Relaxed structures: P-3m1 SnS2(0001) on P-3m1 ZrSe2(0001)

1 cell of SnS2(0001) on 1 of ZrSe2(0001), with [2-1-10] along [11-20]; the film is strained by +3.6% and +3.6% in the plane and −3.2% along its normal. The learned potential PET-MAD placed the film on the substrate, for up to three pairs of terminations. DFT then relaxed up to 6 Å on each side of the interface, with the rest of the substrate held and the rest of the film rigid, and the same atoms of each slab alone.

The interface (8 S, 8 Se, 4 Sn and 4 Zr atoms), relaxed in r2SCAN+rVV10:
24
Lattice="3.7959 0 0 -1.898 3.2873 0 0 0 60.48" pbc="T T F"
Se 1.899 1.095 7.863
Zr 1.893 3.279 9.426
Se -0.002 2.193 10.983
Se 1.898 1.096 14.002
Zr 0 0 15.569
Se 0 2.192 17.137
Se 1.898 1.096 20.194
Zr 0 0 21.762
Se 0 2.192 23.329
Se 1.896 1.095 26.334
Zr 1.894 3.279 27.898
Se -0.003 2.193 29.455
S 1.9 1.114 32.503
Sn 0.003 2.211 33.922
S 0.004 0.019 35.336
S -0.005 2.21 38.297
Sn -0.005 0.018 39.714
S 1.893 1.114 41.13
S -0.005 2.21 44.033
Sn -0.005 0.018 45.45
S 1.893 1.114 46.866
S -0.008 2.213 49.782
Sn -0.006 0.021 51.2
S 1.892 1.117 52.617

The strained slab of P-3m1 SnS2(0001) alone (8 S and 4 Sn atoms), relaxed in r2SCAN+rVV10:
12
Lattice="3.7959 0 0 -1.898 3.2873 0 0 0 33.6" pbc="T T F"
S 1.894 1.11 6.738
Sn -0.002 2.206 8.152
S -0.002 0.013 9.573
S -0.005 2.21 12.543
Sn -0.005 0.018 13.959
S 1.893 1.114 15.375
S -0.005 2.21 18.279
Sn -0.005 0.018 19.695
S 1.893 1.114 21.111
S -0.008 2.213 24.028
Sn -0.006 0.021 25.446
S 1.892 1.117 26.862
